Relaxed structures: amorphous SiO2/HfO2 with an oxide layer of 75% Al and 25% Yb

Each slab has the added oxide between SiO2 below and HfO2 above. Learned potentials melted, quenched and relaxed it. DFT then relaxed only its middle, for up to 12 steps.

A slab (Al6Hf24O108Si24Yb2), relaxed in r2SCAN:
164
Lattice="10.5 0 0 0 10.5 0 0 0 29" pbc="T T F"
O 7.549 8.555 5.364
O 9.002 6.321 5.545
O 10.416 8.448 5.501
O 5.518 10.246 5.708
O 6.22 2.295 5.896
Si 8.935 7.883 5.905
O 3.552 1.296 6.005
O 8.865 1.651 6.089
O 2.268 9.375 6.117
O 0.997 1.225 6.234
O 2.024 6.709 6.158
O 0.493 4.634 6.304
Si 5.123 1.172 6.386
O 8.237 4.099 6.355
Si 1.264 8.144 6.404
Si 6.49 9.203 6.443
Si 2.34 0.419 6.64
Si 7.66 2.62 6.608
Si 9.44 5.14 6.574
Si 1.809 5.321 7.024
Si 10.136 1.412 7.059
O 3.163 4.462 7.326
O 5.609 8.139 7.298
O 8.773 8.165 7.514
O 7.305 10.165 7.491
O 9.89 0.076 7.937
O 5.156 1.197 8.024
O 0.75 8.021 7.954
O 10.246 2.674 8.087
O 9.471 5.821 8.051
O 2.434 0.303 8.249
O 7.465 2.416 8.212
Si 8.641 9.618 8.216
O 1.423 5.681 8.577
O 5.323 3.706 8.724
Si 4.047 4.688 8.718
O 4.529 6.225 8.73
Si 0.167 6.698 8.75
Si 5.025 7.752 8.774
Si 6.013 2.256 8.921
O 3.753 8.69 9.191
Si 2.72 9.899 9.552
Si 10.273 2.812 9.746
O 8.92 9.453 9.818
O 6.089 7.876 10.026
O 9.28 4.035 10.135
O 3.283 4.48 10.076
O 1.204 9.686 10.146
O 9.902 1.341 10.295
O 10.154 6.656 10.289
O 5.833 1.752 10.437
O 1.185 3.118 10.497
Si 10.198 10.255 10.524
O 3.59 0.199 10.629
Si 9.165 5.471 10.918
O 7.638 5.995 10.961
Si 2.53 3.644 11.2
Si 4.534 1.271 11.322
Si 6.541 7.119 11.43
O 3.548 2.488 11.688
O 5.221 6.402 12.116
O 10.074 10.049 12.101
O 9.664 5.15 12.407
O 2.46 4.635 12.472
O 7.197 8.056 12.6
O 5.156 0.63 12.658
Hf 3.915 5.603 13.329
Si 0.255 10.052 13.558
O 1.224 8.825 13.754
Si 5.84 1.394 13.903
O 5.717 2.996 13.878
Si 10.035 4.938 13.943
O 0.998 0.925 13.987
O 7.295 0.707 14.125
O 0.505 3.704 14.209
O 2.881 6.845 14.421
Hf 7.508 8.807 14.424
O 0.003 6.381 14.532
O 9.428 9.904 14.525
Al 1.291 7.527 14.849
O 8.737 4.77 14.941
O 4.788 5.199 15.089
O 5.63 8.803 15.073
O 4.938 1.113 15.266
Al 8.542 0.69 15.413
Hf 1.111 2.242 15.389
O 2.929 2.935 15.68
Hf 4.877 3.286 15.77
O 7.956 7.467 15.781
O 9.422 2.121 15.895
Yb 4.377 7.215 16.039
Al 4.795 10.06 16.028
Al 8.399 3.559 16.145
O 3.326 9.178 16.271
O 7.773 9.954 16.334
O 6.825 2.923 16.535
Hf 9.472 6.318 16.54
O 0.65 7.757 16.532
O 0.455 4.97 16.872
O 1.248 0.881 17.098
O 8.313 4.762 17.483
O 5.589 10.174 17.593
O 3.034 6.869 17.693
O 5.73 7.278 17.712
O 4.896 3.784 17.796
Hf 7.298 8.688 17.802
Yb 1.822 9.088 17.771
Hf 1.778 5.365 18.257
O 8.917 7.32 18.31
Al 1.708 1.768 18.511
O 2.164 3.445 18.484
Hf 6.9 3.796 18.566
O 8.441 9.871 18.89
O 3.28 1.349 19.144
O 8.211 2.457 19.155
O 3.504 8.942 19.221
Hf 4.51 7.103 19.301
Hf 4.788 0.007 19.358
Hf 3.991 3.399 19.504
Al 10.071 7.348 19.644
Hf 9.164 0.903 19.685
O 3.404 5.361 19.665
O 0.54 5.851 19.676
O 0.615 8.757 19.701
O 0.524 1.627 19.752
O 5.674 2.046 19.783
O 6.071 5.237 19.772
O 6.026 8.828 19.823
O 4.673 0.159 21.445
O 9.923 0.158 21.437
O 4.668 3.663 21.447
O 9.92 3.666 21.438
O 4.669 7.16 21.447
O 9.92 7.158 21.437
O 1.95 0.155 21.636
O 7.197 0.157 21.638
O 1.947 3.654 21.639
O 7.194 3.659 21.642
O 1.947 7.154 21.641
O 7.196 7.157 21.643
Hf 0.837 1.904 21.921
Hf 6.085 1.907 21.931
Hf 0.834 5.405 21.924
Hf 6.082 5.408 21.932
Hf 0.837 8.903 21.922
Hf 6.085 8.908 21.93
Hf 3.42 0.153 23.029
Hf 8.674 0.156 23.023
Hf 3.418 3.653 23.031
Hf 8.672 3.658 23.025
Hf 3.419 7.153 23.031
Hf 8.673 7.156 23.026
O 4.715 1.907 23.402
O 9.967 1.909 23.391
O 4.713 5.408 23.405
O 9.966 5.41 23.398
O 4.715 8.906 23.402
O 9.967 8.906 23.393
O 2.273 1.902 23.453
O 7.528 1.907 23.452
O 2.272 5.402 23.454
O 7.525 5.407 23.456
O 2.273 8.905 23.453
O 7.527 8.909 23.453

A slab (Al6Hf24O108Si24Yb2), relaxed in r2SCAN:
164
Lattice="10.5 0 0 0 10.5 0 0 0 29" pbc="T T F"
O 5.884 4.93 5.411
O 6.747 2.186 5.497
O 7.482 9.965 5.563
O 4.007 6.961 5.696
O 6.456 7.503 5.709
O 4.28 2.982 5.86
O 2.08 8.963 5.904
O 2.395 1.121 5.979
O 1.597 6.34 6.033
Si 5.82 3.424 6.067
O 1.711 3.65 6.063
Si 5.43 6.338 6.139
Si 7.099 0.85 6.364
Si 2.645 7.499 6.385
O 8.898 7.745 6.422
Si 7.484 8.54 6.375
Si 2.865 2.581 6.5
O 9.919 5.189 6.483
Si 1.023 4.974 6.674
Si 1.762 10.338 6.734
O 0.201 0.15 7.063
O 5.765 0.5 7.263
Si 9.241 6.435 7.312
O 8.332 1.097 7.384
O 6.34 3.605 7.608
O 5.428 6.012 7.754
O 7.07 8.876 7.923
O 7.943 5.783 8.003
O 2.886 7.628 7.99
O 3.097 2.569 8.1
Si 9.657 0.679 8.194
O 2.472 10.2 8.178
O 1.308 4.886 8.276
Si 6.574 5.019 8.391
O 10.321 6.966 8.433
Si 6.027 9.979 8.514
Si 3.154 8.936 8.912
O 10.076 2.051 8.988
Si 2.486 3.865 9.022
O 4.735 9.194 9.042
O 9.529 10.008 9.302
O 3.843 4.576 9.494
O 6.336 0.355 9.841
Si 0.366 6.559 9.863
O 6.345 4.981 9.986
O 1.947 6.356 10.282
O 5.453 2.699 10.432
O 1.671 3.442 10.358
O 2.694 8.865 10.445
O 10.124 5.311 10.532
Si 5.007 4.247 10.601
Si 10.068 1.744 10.652
Si 5.317 1.174 10.817
O 0.365 7.985 10.801
O 3.798 0.768 11.039
Al 9.959 9.638 10.963
O 0.739 0.61 11.113
O 8.755 1.002 11.298
Si 0.584 4.248 11.34
Si 2.007 7.665 11.257
O 10.08 3.024 11.617
Al 2.366 0.776 12.016
O 4.505 4.543 12.081
O 6.082 1.002 12.297
O 9.336 9.117 12.437
O 1.268 4.853 12.622
Al 7.845 1.352 12.744
O 2.545 7.486 12.703
O 2.295 2.149 13.174
O 2.283 10.069 13.316
Yb 2.988 4.182 13.429
O 4.95 9.196 13.36
Si 5.822 10.474 13.622
O 7.961 2.714 13.772
Al 3.313 8.636 13.813
O 7.461 10.369 13.859
Al 8.905 9.242 14.045
O 5.163 0.933 14.732
Yb 1.413 0.95 14.789
O 10.05 10.264 14.971
O 3.673 7.469 15.069
O 8.542 7.934 15.092
O 0.094 2.908 15.212
O 10.123 5.731 15.232
Hf 8.451 3.371 15.527
O 2.558 5.093 15.474
O 7.707 5.417 15.862
Si 8.887 6.588 15.855
O 2.779 9.836 15.926
Hf 0.744 4.442 16.191
Si 3.123 6.513 16.213
O 8.486 1.571 16.309
O 2.736 2.028 16.323
Hf 4.161 0.639 16.365
Al 9.473 0.162 16.566
O 1.814 7.266 16.945
O 6.914 3.304 17.216
O 9.441 4.096 17.37
O 4.12 6.131 17.395
O 9.217 6.809 17.464
O 0.495 0.069 17.556
O 5.732 0.312 17.561
Hf 2.057 9.028 17.826
O 8.436 10.235 17.918
O 1.284 3.739 18
Hf 7.457 5.17 17.973
Hf 7.354 1.543 18.118
O 6.536 6.828 18.152
O 3.22 0.32 18.354
Hf 2.325 2.136 18.389
O 3.722 8.523 18.799
O 4.021 2.819 19.046
Hf 4.856 6.882 19.14
O 8.975 1.887 19.288
Hf 10.145 3.688 19.323
Hf 9.824 6.953 19.424
Hf 4.989 10.254 19.4
Hf 9.823 10.301 19.412
O 0.902 8.765 19.507
O 6.041 4.742 19.619
O 8.691 5.216 19.587
O 6.24 1.414 19.831
O 1.003 1.807 19.826
Si 4.568 4.057 19.896
O 0.685 5.374 19.867
O 8.927 8.632 19.879
O 5.997 8.701 19.892
O 3.642 5.332 19.96
O 4.976 3.477 21.464
O 10.225 3.478 21.47
O 4.979 6.978 21.457
O 10.227 6.976 21.459
O 4.98 10.488 21.462
O 10.229 10.49 21.46
O 2.25 6.974 21.648
O 2.25 3.477 21.664
O 7.501 3.481 21.667
O 7.501 6.982 21.655
O 2.254 10.481 21.651
O 7.504 10.484 21.658
Hf 1.134 1.728 21.95
Hf 1.133 5.225 21.949
Hf 6.386 5.23 21.946
Hf 1.138 8.728 21.937
Hf 6.388 8.732 21.945
Hf 6.386 1.732 21.952
Hf 3.721 3.475 23.047
Hf 3.718 6.975 23.036
Hf 8.97 6.981 23.042
Hf 3.72 10.477 23.041
Hf 8.973 10.482 23.045
Hf 8.969 3.48 23.053
O 5.01 1.729 23.421
O 10.262 1.727 23.424
O 5.009 5.229 23.413
O 10.26 5.232 23.421
O 5.009 8.729 23.409
O 10.261 8.732 23.404
O 2.57 1.723 23.476
O 7.822 1.73 23.48
O 2.571 5.23 23.473
O 7.82 5.236 23.475
O 2.571 8.726 23.462
O 7.822 8.731 23.473

A slab (Al6Hf24O108Si24Yb2), relaxed in r2SCAN:
164
Lattice="10.5 0 0 0 10.5 0 0 0 29" pbc="T T F"
O 0.84 8.941 5.4
O 9.098 7.178 5.643
O 5.346 7.885 5.719
O 3.725 9.862 5.663
O 8.989 4.465 5.905
O 6.382 10.398 5.854
O 1.665 0.791 5.967
O 8.192 1.866 6.06
O 2.261 3.598 6.132
O 4.191 5.452 6.096
O 6.791 5.821 6.12
Si 2.143 9.735 6.105
Si 9.937 8.491 6.179
Si 5.168 9.394 6.287
O 8.937 9.77 6.269
Si 8.383 5.905 6.389
Si 5.375 6.476 6.518
Si 7.77 0.373 6.568
Si 1.586 2.216 6.729
Si 9.028 3.075 6.757
O 0.037 2.566 6.935
Si 2.922 4.879 6.923
O 1.899 6.135 7.162
O 2.336 8.826 7.466
O 10.449 7.977 7.634
Si 1.474 7.513 7.942
O 5.347 9.317 7.916
O 8.534 5.994 8.015
O 2.355 1.893 8.116
O 5.153 6.781 8.115
O 7.542 0.557 8.164
O 8.458 3.424 8.255
O 3.437 4.273 8.354
Si 5.214 8.133 9.03
Si 8.52 4.809 9.125
Si 2.932 2.97 9.169
O 1.674 7.43 9.538
Si 7.237 10.18 9.535
O 6.69 8.619 9.671
O 4.299 2.368 9.781
O 7.163 4.916 9.991
O 9.776 4.942 10.149
O 4.139 8.067 10.157
O 8.709 10.174 10.22
O 6.164 0.584 10.354
O 1.848 3.011 10.414
Si 2.631 7.912 10.778
Si 5.302 1.809 10.901
O 10.268 1.486 11.327
O 6.226 2.995 11.501
Si 6.845 4.508 11.534
O 2.398 9.342 11.469
Si 9.376 0.126 11.603
Si 0.902 2.597 11.673
Si 9.719 5.121 11.778
O 2.68 6.707 11.836
O 4.403 1.353 12.204
O 5.833 5.504 12.237
O 9.919 6.66 12.206
O 10.285 9.408 12.217
O 0.388 4.05 12.309
O 8.305 4.516 12.282
O 8.159 0.366 12.656
Yb 2.744 0.083 13.046
O 1.63 2.03 13.036
Yb 4.021 5.882 13.073
Si 9.888 8.049 13.082
O 3.506 3.853 13.431
Al 4.547 2.43 13.634
O 8.343 8.364 13.556
Si 7.755 9.87 13.894
O 6.156 9.806 14.184
O 0.415 7.921 14.303
O 6.048 2.804 14.37
Hf 1.652 3.777 14.434
O 3.939 1.223 14.749
O 0.244 5.21 14.739
O 3.23 9.283 14.699
O 2.674 5.924 14.865
O 8.514 10.45 15.175
O 7.95 4.311 15.33
O 5.374 5.155 15.448
Al 1.098 6.721 15.401
Si 6.461 3.789 15.521
O 0.169 2.899 15.606
Hf 4.888 10.236 15.647
O 0.979 0.348 15.898
Al 2.089 9.503 16.043
O 2.737 3.63 16.147
Al 3.625 5.094 16.101
Hf 9.588 4.668 16.365
Si 0.287 1.603 16.593
O 1.669 7.94 16.61
Al 8.08 0.37 16.751
Hf 6.144 6.581 16.819
O 5.842 8.476 16.804
O 6.319 0.475 17.014
O 0.443 6.008 17.043
O 6.256 3.331 17.073
O 8.101 6.203 17.094
O 3.376 9.977 17.229
O 9.277 1.569 17.251
O 4.004 6.2 17.374
O 1.089 2.169 17.92
O 8.285 9.569 17.92
Al 0.864 7.368 18.164
O 9.355 4.199 18.411
O 0.825 9.216 18.597
O 4.423 1.48 18.712
O 6.117 6.167 18.71
Hf 6.302 9.48 18.675
Hf 5.987 2.649 18.903
Hf 2.851 2.581 19.044
Hf 8.208 5.928 19.113
Hf 2.81 9.481 19.074
O 4.299 4.088 19.236
O 9.86 7.225 19.189
Hf 4.171 6.248 19.347
O 4.63 8.402 19.267
Hf 10.2 2.609 19.412
O 2.271 7.378 19.421
Hf 9.484 9.317 19.455
O 6.787 0.762 19.647
O 7.402 8.004 19.681
O 9.843 0.743 19.78
O 2.139 0.762 19.774
O 1.414 3.879 19.752
O 7.147 4.146 19.751
O 3.188 2.464 21.301
O 8.436 2.475 21.293
O 3.19 5.97 21.3
O 8.44 5.961 21.293
O 3.186 9.466 21.3
O 8.434 9.463 21.292
O 0.662 2.469 21.487
O 5.91 2.469 21.487
O 0.665 5.969 21.492
O 5.913 5.967 21.485
O 0.66 9.469 21.487
O 5.909 9.469 21.488
Hf 1.779 0.718 21.783
Hf 7.026 0.718 21.776
Hf 1.782 4.218 21.783
Hf 7.033 4.218 21.778
Hf 1.781 7.719 21.785
Hf 7.029 7.718 21.775
Hf 4.447 2.466 22.883
Hf 9.694 2.467 22.877
Hf 4.45 5.966 22.881
Hf 9.694 5.965 22.879
Hf 4.444 9.466 22.884
Hf 9.693 9.466 22.876
O 8.403 0.719 23.241
O 8.404 7.715 23.245
O 0.343 0.717 23.305
O 3.153 0.717 23.255
O 5.596 0.718 23.308
O 0.347 4.216 23.307
O 3.159 4.219 23.253
O 5.6 4.217 23.306
O 8.406 4.22 23.254
O 0.345 7.719 23.308
O 3.156 7.719 23.256
O 5.598 7.716 23.304

A slab (Al6Hf24O108Si24Yb2), relaxed in r2SCAN:
164
Lattice="10.5 0 0 0 10.5 0 0 0 29" pbc="T T F"
O 9.739 0.756 5.338
O 1.187 9.284 5.468
O 8.251 6.157 5.749
O 9.006 8.667 5.666
O 8.738 3.546 5.765
Si 10.173 9.781 5.924
O 2.245 6.961 6.125
O 3.973 8.956 6.067
O 6.047 0.08 6.183
Si 9.345 2.083 6.249
O 5.645 2.652 6.274
O 3.972 4.904 6.274
O 6.487 8.022 6.336
Si 2.411 8.58 6.339
Si 8.047 7.609 6.463
Si 8.325 4.835 6.686
Si 5.438 9.182 6.742
O 3.032 2.526 6.792
O 0.265 2.458 6.915
Si 4.377 3.445 6.906
Si 6.451 1.424 6.987
O 8.058 1.578 7.109
Si 2.793 5.747 7.053
Si 1.647 2.975 7.547
O 1.712 4.614 7.525
O 6.914 4.845 7.533
O 10.213 9.863 7.545
O 9.506 5.06 7.799
O 2.159 9.079 7.875
O 8.411 7.379 8.072
O 3.34 6.514 8.366
O 5.422 9.258 8.385
O 5.941 1.275 8.519
O 4.755 3.789 8.466
O 0.404 7.352 8.469
Si 0.667 8.96 8.489
Si 9.608 6.411 8.697
Si 6.05 4.673 8.914
O 1.731 2.239 8.976
O 5.681 6.177 9.396
Si 5.867 10.435 9.432
Si 4.163 6.631 9.748
O 0.488 9.622 9.973
O 6.759 3.882 10.095
O 9.563 5.832 10.232
O 3.868 8.134 10.162
O 7.296 10.421 10.195
O 10.287 3.232 10.314
Si 1.359 2.783 10.436
O 4.903 10.355 10.739
O 2.163 4.112 10.872
O 3.89 5.78 11.126
Si 9.703 4.487 11.161
Si 10.162 9.952 11.325
O 9.251 0.788 11.416
O 1.783 1.543 11.368
Si 4.337 8.98 11.441
Si 7.618 0.663 11.634
Si 6.873 3.733 11.709
Si 2.469 5.409 11.822
O 9.401 8.61 11.805
O 6.889 2.1 11.939
O 1.593 6.738 11.92
O 8.371 4.243 11.999
O 3.017 9.564 12.164
O 0.209 4.465 12.428
O 5.233 8.014 12.384
Si 2.186 0.427 12.454
O 5.946 4.733 12.57
O 0.713 10.169 12.616
O 7.338 10.149 12.864
Al 5.782 6.446 13.102
Al 8.188 8.664 13.101
Yb 0.888 8.07 13.422
O 2.459 4.901 13.483
O 7.481 7.014 13.481
O 2.867 1.147 13.671
Si 0.837 4.776 13.852
O 0.074 6.128 14.327
O 9.346 8.388 14.436
O 4.757 6.331 14.578
Al 8.888 6.702 14.603
O 2.257 8.617 14.831
O 0.644 3.591 14.93
Al 3.501 1.312 15.235
O 4.141 2.904 15.462
Hf 3.993 4.829 15.704
Yb 3.862 8.045 15.784
O 4.464 0.021 16.044
O 8.448 5.788 15.983
O 1.913 1.04 16.151
Hf 0.402 2.332 16.389
O 2.422 5.96 16.392
O 9.315 1.296 16.53
O 4.972 5.576 17.198
O 2.792 8.674 17.641
O 10.472 3.982 17.706
Hf 5.241 0.001 17.844
O 3.016 3.775 17.779
Hf 8.757 5.34 17.762
O 5.264 8.473 17.796
Hf 1.823 10.375 17.807
Al 8.915 0.269 17.911
O 7.12 4.143 18.011
O 10.361 9.641 17.995
O 7.285 10.049 18.02
Hf 1.684 5.353 18.09
O 0.856 1.615 18.402
O 10.342 6.514 18.378
O 3.405 0.855 18.634
Al 5.879 5.506 18.65
O 7.453 6.589 18.631
O 5.607 1.824 18.766
O 8.752 1.595 19.192
Hf 3.71 2.782 19.275
Hf 6.859 8.346 19.321
Hf 7.145 2.828 19.448
O 2.184 6.721 19.408
Hf 3.709 8.027 19.385
Hf 0.127 8.203 19.421
Hf 10.428 2.896 19.518
O 5.253 6.823 19.738
O 5.298 4.12 19.848
O 1.72 3.918 19.902
O 8.838 4.154 19.917
O 8.792 8.949 19.92
O 1.765 9.378 19.879
O 5.223 9.555 19.939
O 0.015 2.915 21.534
O 3.54 2.915 21.537
O 7.028 2.913 21.54
O 0.03 8.165 21.532
O 3.55 8.167 21.53
O 7.04 8.164 21.535
O 0.031 0.193 21.725
O 3.536 0.194 21.723
O 7.034 0.194 21.732
O 0.033 5.441 21.732
O 3.538 5.442 21.733
O 7.034 5.443 21.738
Hf 1.783 4.334 22.017
Hf 5.286 4.329 22.026
Hf 8.78 4.328 22.023
Hf 1.784 9.584 22.01
Hf 5.286 9.58 22.013
Hf 8.782 9.579 22.016
Hf 0.027 1.666 23.117
Hf 3.532 1.665 23.118
Hf 7.03 1.666 23.125
Hf 0.036 6.918 23.118
Hf 3.541 6.92 23.117
Hf 7.038 6.92 23.124
O 1.781 0.525 23.535
O 5.278 0.519 23.541
O 8.783 0.52 23.543
O 1.775 2.965 23.484
O 5.28 2.962 23.502
O 8.774 2.963 23.501
O 1.787 5.778 23.541
O 5.285 5.774 23.549
O 8.789 5.772 23.547
O 1.791 8.218 23.481
O 5.291 8.216 23.493
O 8.787 8.215 23.495

A slab (Al6Hf24O108Si24Yb2), relaxed in r2SCAN:
164
Lattice="10.5 0 0 0 10.5 0 0 0 28" pbc="T T F"
O 8.508 2.124 5.108
O 8 7.351 5.118
O 0.157 7.94 5.075
O 2.84 7.321 5.158
O 0.565 1.267 5.262
O 5.884 2.443 5.347
O 5.411 6.386 5.323
O 2.162 9.77 5.272
O 3.276 1.653 5.479
O 7.429 4.682 5.476
O 9.048 9.944 5.473
Si 9.534 1 5.741
Si 1.643 8.293 5.655
Si 9.2 8.319 5.724
Si 7.337 3.072 5.781
Si 6.974 6.236 5.794
Si 1.981 0.748 5.887
Si 3.934 6.487 6.017
O 3.195 5.057 6.242
Si 4.66 1.943 6.297
O 4.979 0.571 7.113
O 9.583 1.3 7.344
O 9.196 7.953 7.327
O 1.437 8.235 7.252
O 7.467 2.858 7.389
O 4.41 3.12 7.386
O 7.012 6.582 7.395
O 1.915 0.639 7.533
Si 3.121 4.091 7.53
O 4.149 7.168 7.459
O 1.792 3.168 7.662
O 7.395 0.229 7.959
Si 8.22 1.629 8.147
Si 5.835 0.018 8.366
Si 8.152 7.243 8.356
Si 1.863 1.843 8.624
O 5.202 9.102 8.813
Si 1.664 8.565 8.918
O 3.203 4.757 9.022
Si 4.454 7.618 8.964
O 8.761 6.083 9.343
O 2.881 7.642 9.438
O 7.973 8.494 9.404
O 0.57 1.561 9.526
O 0.187 8.336 9.518
O 5.658 1.091 9.586
O 8.514 1.962 9.683
O 3.03 2.233 9.668
O 5.365 6.719 9.907
O 2.148 9.879 9.977
Si 3.264 3.729 10.32
Si 9.327 8.75 10.308
Si 9.802 1.323 10.451
O 9.45 10.271 10.791
O 4.678 3.849 11.031
Si 9.116 6.075 10.961
Si 5.44 0.979 11.148
O 0.086 5.485 11.215
O 2.102 3.97 11.432
Yb 5.912 5.423 11.419
O 9.164 7.645 11.492
Si 2.843 9.97 11.455
O 3.894 0.734 11.586
O 7.989 5.243 11.745
O 3.881 8.698 11.728
O 6.221 10.053 11.688
O 10.001 2.078 11.814
O 6.235 1.968 12.145
Si 1.124 4.909 12.313
Si 5.324 8.893 12.405
O 6.052 7.471 12.628
O 1.887 10.046 12.783
Al 9.572 2.933 13.16
O 1.954 5.992 13.17
O 0.239 4.123 13.48
Hf 6.593 0.896 13.774
O 6.13 5.073 13.816
O 5.159 9.698 13.875
Al 6.768 6.693 14.04
O 8.511 1.931 14.081
O 7.751 10.047 14.472
O 8.343 7.086 14.624
O 10.152 9.34 14.679
Hf 1.731 9.966 14.755
Al 9.207 0.438 14.935
Al 5.463 4.002 14.981
O 3.007 8.275 14.982
Yb 2.267 6.157 15.145
O 6.013 2.243 15.179
O 3.106 0.821 15.288
O 3.729 4.081 15.293
Si 9.418 8.018 15.339
Al 4.66 8.758 15.275
O 0.366 1.164 15.355
O 5.764 7.352 15.363
O 0.195 7.088 15.804
Hf 3.328 2.388 16.406
O 8.643 0.914 16.635
O 1.504 3.723 16.676
O 6.008 4.193 16.674
O 5.4 9.43 16.742
O 8.672 8.555 16.789
O 1.387 9.21 16.821
O 8.844 3.45 16.971
Hf 0.054 2.208 17.08
Hf 7.037 2.372 17.126
Hf 6.614 7.683 17.204
O 2.19 6.497 17.412
Al 0.703 7.562 17.496
O 4.904 1.695 17.561
O 2.034 1.527 17.711
O 7.447 6.091 18.044
O 5.019 6.808 17.975
Hf 1.703 4.84 18.349
O 10.419 6.089 18.315
Hf 8.734 10.103 18.282
Hf 5.427 4.994 18.411
Hf 5.289 10.422 18.45
O 10.322 0.803 18.534
Hf 8.896 4.838 18.454
Hf 1.663 10.234 18.457
O 7.132 0.907 18.552
O 3.596 4.056 18.705
O 6.957 8.92 18.846
O 0.086 3.568 18.917
O 7.046 3.62 18.909
O 0.086 8.751 18.878
O 3.527 9.494 18.892
O 1.797 4.857 20.538
O 5.294 4.864 20.535
O 8.796 4.858 20.533
O 1.798 10.105 20.537
O 5.295 10.113 20.533
O 8.792 10.109 20.534
O 1.795 2.328 20.729
O 5.294 2.336 20.727
O 8.796 2.331 20.729
O 1.795 7.578 20.731
O 5.295 7.586 20.734
O 8.795 7.581 20.724
Hf 0.046 3.445 21.019
Hf 3.544 3.448 21.019
Hf 7.045 3.449 21.016
Hf 0.046 8.694 21.016
Hf 3.543 8.697 21.021
Hf 7.046 8.699 21.017
Hf 1.794 0.859 22.121
Hf 5.294 0.863 22.117
Hf 8.793 0.86 22.119
Hf 1.794 6.108 22.122
Hf 5.294 6.112 22.122
Hf 8.794 6.111 22.116
O 0.045 2.006 22.548
O 3.544 2.008 22.545
O 7.044 2.01 22.542
O 0.045 4.815 22.49
O 3.546 4.816 22.494
O 7.045 4.817 22.49
O 0.042 7.257 22.545
O 3.543 7.258 22.549
O 7.048 7.259 22.544
O 0.043 10.065 22.488
O 3.546 10.066 22.494
O 7.045 10.067 22.492

A slab (Al6Hf24O108Si24Yb2), relaxed in r2SCAN:
164
Lattice="10.5 0 0 0 10.5 0 0 0 29" pbc="T T F"
O 2.934 7.616 5.299
O 2.021 5.082 5.452
O 2.283 10.496 5.667
O 10.009 3.853 5.818
O 4.697 5.555 5.857
Si 3.159 6.142 5.983
O 1.854 2.555 6.072
O 7.084 4.106 6.073
Si 2.674 8.983 6.181
Si 1.091 3.98 6.251
O 6.705 0.15 6.431
O 4.266 1.364 6.638
O 9.384 10.019 6.628
Si 2.622 1.268 6.651
Si 8.585 3.684 6.664
Si 6.032 5.204 6.747
O 4.204 9.258 6.758
Si 5.177 0.056 7.038
O 8.49 2.088 7.008
O 6.965 6.523 7
O 1.292 8.655 7.012
Si 8.154 0.487 7.159
O 9.471 7.399 7.231
Si 10.236 8.835 7.423
O 2.877 6.383 7.57
O 1.141 4.42 7.817
O 8.774 4.814 7.845
Si 8.352 6.4 7.863
O 2.164 1.002 8.21
O 5.543 4.683 8.221
Si 2.068 5.465 8.633
O 5.476 10.496 8.601
O 8.065 0.122 8.737
O 10.206 9.215 9.004
O 8.294 6.958 9.379
O 3.24 4.777 9.495
O 1.162 6.452 9.507
Si 1.329 1.28 9.649
O 10.173 1.178 9.683
Si 4.841 4.755 9.696
Si 9.296 10.32 9.717
Si 5.32 9.827 10.061
O 6.214 8.477 10.159
O 1.614 2.745 10.283
O 3.834 9.323 10.425
O 5.328 6.09 10.492
O 1.627 0.01 10.592
O 5.2 3.539 10.694
Si 8.718 7.707 10.747
O 8.782 9.338 10.942
Si 1.108 6.618 11.116
O 5.82 0.3 11.258
Si 5.997 7.306 11.274
O 9.892 3.822 11.427
O 10.006 6.932 11.392
Si 2.54 9.46 11.396
Si 0.969 3.581 11.579
O 1.91 7.95 11.568
O 1.529 5.182 11.743
O 7.586 7.024 11.757
Si 5.466 3.678 12.323
Yb 8.767 5.104 12.522
O 6.956 4.193 12.567
O 5.294 7.821 12.603
Si 5.959 0.738 12.796
O 2.767 10.114 12.83
O 1.369 2.707 12.855
O 5.299 2.169 12.976
O 4.331 4.545 13.055
O 7.481 0.596 13.254
O 5.157 10.283 13.932
O 9.913 6.097 14.054
Al 5.679 8.523 14.124
O 9.408 9.625 14.169
Al 3.363 0.182 14.326
O 9.513 1.918 14.296
Si 8.645 0.534 14.376
Al 0.916 2.145 14.413
Al 4.358 4.963 14.722
O 2.773 1.818 14.946
O 7.215 8.065 14.947
Hf 9.297 7.794 15.025
O 5.94 5.551 15.17
O 2.853 5.931 15.171
O 4.631 7.943 15.389
O 0.552 3.558 15.455
O 0.944 7.8 15.451
Al 2.851 7.747 15.623
O 2.756 9.623 15.555
Hf 0.787 5.548 15.673
O 0.594 0.849 15.752
O 4.612 3.517 15.825
O 8.01 0.752 15.948
Si 3.498 2.421 16.314
O 9.448 6.13 16.474
Hf 6.137 6.912 16.453
Hf 9.676 2.198 16.553
Hf 0.879 9.58 16.748
O 4.448 1.163 16.794
O 9.375 8.82 16.755
O 8.099 3.509 16.973
Yb 6.288 2.47 17.204
O 2.646 8.112 17.378
O 2.832 3.399 17.494
O 1.325 5.81 17.59
O 5.918 8.825 17.745
O 4.8 6.221 17.779
Hf 8.082 9.975 17.807
O 10.382 3.481 17.899
Hf 3.946 9.826 17.881
O 2.123 0.173 17.951
O 9.859 0.544 17.96
Hf 8.994 5.065 18.126
O 7.436 6.591 18.069
Al 4.043 4.689 18.198
O 7.026 1.013 18.531
O 5.395 3.666 18.755
O 0.652 8.829 18.908
Hf 1.801 7.215 19.022
Hf 1.285 3.79 19.265
O 4.583 0.367 19.379
Hf 6.196 7.502 19.41
O 2.912 5.207 19.502
Hf 0.878 0.462 19.562
O 3.576 8.34 19.617
O 7.712 9.276 19.646
O 2.307 2.028 19.714
O 10.403 5.387 19.719
O 7.971 4.631 19.829
O 10.283 2.071 20.031
Hf 6.289 0.241 20.457
Hf 6.265 4.018 20.622
O 5.332 5.979 20.558
O 7.697 7.124 20.9
O 6.991 2.195 20.951
O 5.713 8.658 21.152
O 2.186 10.466 21.15
O 1.821 3.822 21.276
O 2.04 7.081 21.29
O 10.197 10.441 21.274
Hf 3.397 1.83 21.412
Hf 9.036 5.51 21.53
O 10.082 7.3 21.528
Hf 9.003 1.687 21.565
O 4.445 3.648 21.565
Hf 3.34 5.442 21.59
Hf 3.628 8.866 21.599
O 4.624 0.29 21.837
O 9.691 3.605 21.769
O 7.696 0.103 21.933
Hf 8.699 8.809 21.935
O 7.127 5.022 22.31
Hf 6.253 6.886 22.389
O 4.258 7.033 22.65
Hf 1.004 0.039 22.863
Hf 0.828 3.654 22.97
Hf 0.943 7.192 22.989
O 2.216 1.871 23.075
O 2.297 8.918 23.229
O 10.212 1.689 23.257
O 2.209 5.297 23.298
O 10.233 5.48 23.31
O 7.529 8.013 23.34
O 10.27 8.95 23.414
